Relaxed structures: P-62m TaN(10-10) on P3121 AlAsO4(0001)

6 cells of TaN(10-10) on 4 of AlAsO4(0001), with [1-219] along [11-20]; the film is strained by −1.5% and −4.5% in the plane and +2.7% along its normal. The learned potential PET-MAD placed the film on the substrate, for up to three pairs of terminations. DFT then relaxed up to 6 Å on each side of the interface, with the rest of the substrate held and the rest of the film rigid, and the same atoms of each slab alone.

The interface (20 Al, 20 As, 54 N, 80 O and 54 Ta atoms), relaxed in r2SCAN+rVV10:
228
Lattice="9.917 0 0 -4.9585 8.5884 0 0 0 46.08" pbc="T T F"
O 3.494 8.47 6.956
O 1.293 5.022 7.236
O -2.059 8.518 7.229
Al 4.256 1.014 7.435
O -1.445 3.901 7.353
O 5.781 4.18 7.398
O 5.675 0.034 7.668
Al -2.66 5.194 7.738
As 7.442 0.261 8.135
As 0.023 4.566 8.101
O 3.868 2.511 8.313
O -3.512 6.684 8.443
As 4.735 3.927 8.726
As -2.834 8.201 8.751
O -1.172 5.629 8.926
O 7.306 1.677 8.999
O 1.161 0.906 9.139
O 3.72 5.197 9.089
O 0.611 3.686 9.458
O 2.937 7.861 9.524
O -1.623 8.152 9.897
O 5.757 3.74 10.007
Al 1.283 2.336 10.302
Al 3.776 6.564 10.297
Al 6.499 2.178 10.429
Al -1.051 6.541 10.428
O 2.931 2.506 10.962
O 0.546 6.844 10.969
O 5.448 6.797 10.951
O 7.91 2.769 11.183
O 5.39 1.584 11.695
O 0.441 1.688 11.704
O 2.933 5.977 11.731
O -2.026 5.998 11.771
As -1.114 1.929 12.291
As 3.845 1.929 12.291
As -3.593 6.223 12.291
As 1.366 6.223 12.291
O 3.237 0.441 12.784
O 8.195 0.441 12.784
O 0.758 4.735 12.784
O 5.716 4.735 12.784
O -1.241 2.978 13.605
O 3.717 2.978 13.605
O -3.72 7.272 13.605
O 1.238 7.272 13.605
Al 2.241 0 14.159
Al 7.199 0 14.159
Al -0.239 4.294 14.159
Al 4.72 4.294 14.159
O 1.238 1.317 14.713
O 6.197 1.317 14.713
O -1.241 5.611 14.713
O 3.717 5.611 14.713
O 0.758 3.853 15.534
O 5.716 3.853 15.534
O -1.722 8.147 15.534
O 3.237 8.147 15.534
As 1.366 2.365 16.027
As 6.324 2.365 16.027
As -1.114 6.66 16.027
As 3.845 6.66 16.027
O 2.958 2.583 16.52
O 7.917 2.583 16.52
O 0.479 6.877 16.52
O 5.437 6.877 16.52
O 0.521 1.73 17.341
O 5.48 1.73 17.341
O -1.958 6.025 17.341
O 3 6.025 17.341
Al -1.12 1.94 17.895
Al 3.838 1.94 17.895
Al -3.6 6.235 17.895
Al 1.359 6.235 17.895
O 3.199 0.414 18.448
O 8.158 0.414 18.448
O 0.72 4.708 18.448
O 5.679 4.708 18.448
O -1.236 3.024 19.27
O 3.722 3.024 19.27
O -3.716 7.318 19.27
O 1.243 7.318 19.27
As 2.158 0.052 19.703
As -0.322 4.346 19.703
As 4.765 4.242 19.797
As 2.285 8.536 19.797
O 1.174 1.363 20.011
O -1.305 5.658 20.011
O 6.33 1.198 20.436
O 3.85 5.493 20.436
O 5.779 3.791 21.061
O 0.525 3.925 21.087
O 3.3 8.085 21.061
O -1.955 8.219 21.087
Al 1.184 2.348 21.453
Al -1.296 6.642 21.453
Al 6.286 2.292 21.819
Al 3.807 6.586 21.819
O 2.804 2.631 21.999
O 0.325 6.926 21.999
O 0.267 1.34 22.563
O -2.212 5.635 22.563
O 7.796 2.567 22.712
O 5.317 6.862 22.712
O 5.157 1.825 23.067
O 2.678 6.119 23.067
As 3.543 2.087 23.402
As 1.064 6.381 23.402
As 8.912 1.668 23.583
As 6.433 5.962 23.583
O 2.849 0.611 23.825
O 0.37 4.905 23.825
O 8.222 0.404 24.416
O 5.743 4.698 24.416
O 3.271 3.356 24.503
O 0.792 7.65 24.503
O -0.176 2.482 24.897
O -2.656 6.776 24.897
Al -0.089 4.214 25.398
Al -2.568 8.509 25.398
N -1.889 4.28 26.144
N -4.368 8.574 26.144
N 5.385 2.698 26.294
N 2.905 6.992 26.294
N 2.885 1.423 26.372
N 0.406 5.717 26.372
Ta 8.526 0.201 26.489
Ta 3.379 3.348 26.5
Ta 6.047 4.495 26.489
Ta 0.9 7.642 26.5
Ta 0.977 1.96 26.719
Ta -1.502 6.255 26.719
N 6.944 0.167 28.017
N -0.58 1.611 28.042
Ta 5.91 1.892 28.022
Ta -1.535 3.387 28.013
N 4.465 4.461 28.017
N -3.06 5.906 28.042
Ta 3.43 6.187 28.022
Ta -4.014 7.681 28.013
Ta 3.459 0.5 28.067
Ta 0.98 4.794 28.067
N 1.978 3.06 28.163
N -0.502 7.354 28.163
Ta 8.402 0.467 29.561
Ta 0.964 1.9 29.623
Ta 3.46 3.331 29.605
Ta 5.923 4.761 29.561
Ta -1.515 6.194 29.623
Ta 0.981 7.626 29.605
N 2.979 1.288 29.894
N 5.465 2.714 29.866
N -1.983 4.148 29.856
N 0.499 5.582 29.894
N 2.986 7.008 29.866
N -4.462 8.442 29.856
N 6.701 0.578 30.858
N -0.756 2.002 30.861
N 1.736 3.441 30.878
N 4.221 4.872 30.858
N -3.236 6.297 30.861
N -0.743 7.735 30.878
Ta 4.696 1.184 31.15
Ta 7.168 2.616 31.138
Ta -0.27 4.043 31.147
Ta 2.216 5.478 31.15
Ta 4.689 6.91 31.138
Ta -2.749 8.337 31.147
N 3.203 0.899 32.668
Ta -0.275 1.189 32.666
N 5.683 2.33 32.668
Ta 2.204 2.62 32.666
N -1.755 3.761 32.668
Ta 4.683 4.052 32.666
N 0.724 5.193 32.668
Ta -2.755 5.483 32.666
N 3.203 6.624 32.668
Ta -0.275 6.915 32.666
N -4.234 8.056 32.668
Ta 2.204 8.346 32.666
Ta 4.701 1.163 34.206
Ta 7.18 2.594 34.206
Ta -0.258 4.026 34.206
Ta 2.222 5.457 34.206
Ta 4.701 6.888 34.206
Ta -2.737 8.32 34.206
N 6.709 0.546 34.476
N -0.729 1.977 34.476
N 1.751 3.408 34.476
N 4.23 4.84 34.476
N -3.208 6.271 34.476
N -0.729 7.703 34.476
N 2.998 1.249 35.512
N 5.477 2.68 35.512
N -1.961 4.112 35.512
N 0.519 5.543 35.512
N 2.998 6.974 35.512
N -4.44 8.406 35.512
Ta 8.421 0.444 35.734
Ta 0.983 1.875 35.734
Ta 3.463 3.306 35.734
Ta 5.942 4.738 35.734
Ta -1.496 6.169 35.734
Ta 0.983 7.601 35.734
N 6.91 0.198 37.237
N -0.528 1.629 37.237
N 1.952 3.061 37.237
N 4.431 4.492 37.237
N -3.007 5.924 37.237
N -0.528 7.355 37.237
Ta 3.433 0.5 37.38
Ta 5.913 1.931 37.38
Ta -1.525 3.362 37.38
Ta 0.954 4.794 37.38
Ta 3.433 6.225 37.38
Ta -4.005 7.657 37.38
Ta 8.476 0.355 38.681
Ta 1.038 1.786 38.681
Ta 3.517 3.218 38.681
Ta 5.996 4.649 38.681
Ta -1.442 6.08 38.681
Ta 1.038 7.512 38.681
N 2.922 1.386 39.108
N 5.401 2.817 39.108
N -2.037 4.249 39.108
N 0.442 5.68 39.108
N 2.922 7.112 39.108
N -4.516 8.543 39.108

The strained slab of P-62m TaN(10-10) alone (54 N and 54 Ta atoms), relaxed in r2SCAN+rVV10:
108
Lattice="9.917 0 0 -4.9585 8.5884 0 0 0 25.92" pbc="T T F"
N 0.341 0.093 6.429
N 2.82 1.525 6.429
N 5.299 2.956 6.429
N -2.138 4.388 6.429
N 0.341 5.819 6.429
N 2.82 7.25 6.429
Ta 8.437 0.383 6.99
Ta 1 1.814 6.99
Ta 3.479 3.246 6.99
Ta 5.958 4.677 6.99
Ta -1.48 6.109 6.99
Ta 1 7.54 6.99
Ta 3.39 0.526 8.229
Ta 5.869 1.958 8.229
Ta -1.569 3.389 8.229
Ta 0.91 4.821 8.229
Ta 3.39 6.252 8.229
Ta -4.048 7.683 8.229
N 6.865 0.241 8.448
N -0.573 1.672 8.448
N 1.906 3.104 8.448
N 4.385 4.535 8.448
N -3.053 5.966 8.448
N -0.573 7.398 8.448
Ta 8.387 0.469 9.911
Ta 0.949 1.9 9.911
Ta 3.428 3.332 9.911
Ta 5.907 4.763 9.911
Ta -1.53 6.194 9.911
Ta 0.949 7.626 9.911
N 2.974 1.256 10.111
N 5.453 2.688 10.111
N -1.985 4.119 10.111
N 0.494 5.551 10.111
N 2.974 6.982 10.111
N -4.464 8.413 10.111
N 6.671 0.576 11.166
N -0.767 2.007 11.166
N 1.713 3.438 11.166
N 4.192 4.87 11.166
N -3.246 6.301 11.166
N -0.766 7.732 11.166
Ta 4.671 1.18 11.434
Ta 7.15 2.611 11.434
Ta -0.288 4.043 11.434
Ta 2.192 5.474 11.434
Ta 4.671 6.905 11.434
Ta -2.767 8.337 11.434
N 3.182 0.899 12.96
Ta -0.296 1.189 12.959
N 5.661 2.33 12.96
Ta 2.183 2.621 12.959
N -1.776 3.762 12.96
Ta 4.662 4.052 12.959
N 0.703 5.193 12.96
Ta -2.776 5.483 12.959
N 3.182 6.624 12.96
Ta -0.296 6.915 12.959
N -4.256 8.056 12.96
Ta 2.183 8.346 12.959
Ta 4.68 1.163 14.498
Ta 7.159 2.594 14.498
Ta -0.279 4.026 14.498
Ta 2.201 5.457 14.498
Ta 4.68 6.888 14.498
Ta -2.758 8.32 14.498
N 6.688 0.546 14.768
N -0.75 1.977 14.768
N 1.73 3.409 14.768
N 4.209 4.84 14.768
N -3.229 6.271 14.768
N -0.75 7.703 14.768
N 2.977 1.249 15.804
N 5.456 2.68 15.804
N -1.982 4.112 15.804
N 0.498 5.543 15.804
N 2.977 6.974 15.804
N -4.461 8.406 15.804
Ta 8.4 0.444 16.026
Ta 0.962 1.875 16.026
Ta 3.442 3.307 16.026
Ta 5.921 4.738 16.026
Ta -1.517 6.169 16.026
Ta 0.962 7.601 16.026
N 6.889 0.198 17.53
N -0.549 1.63 17.53
N 1.931 3.061 17.53
N 4.41 4.492 17.53
N -3.028 5.924 17.53
N -0.549 7.355 17.53
Ta 3.412 0.5 17.672
Ta 5.891 1.931 17.672
Ta -1.546 3.362 17.672
Ta 0.933 4.794 17.672
Ta 3.412 6.225 17.672
Ta -4.026 7.657 17.672
Ta 8.454 0.355 18.974
Ta 1.017 1.786 18.974
Ta 3.496 3.218 18.974
Ta 5.975 4.649 18.974
Ta -1.463 6.081 18.974
Ta 1.017 7.512 18.974
N 2.901 1.386 19.4
N 5.38 2.817 19.4
N -2.058 4.249 19.4
N 0.421 5.68 19.4
N 2.901 7.112 19.4
N -4.537 8.543 19.4
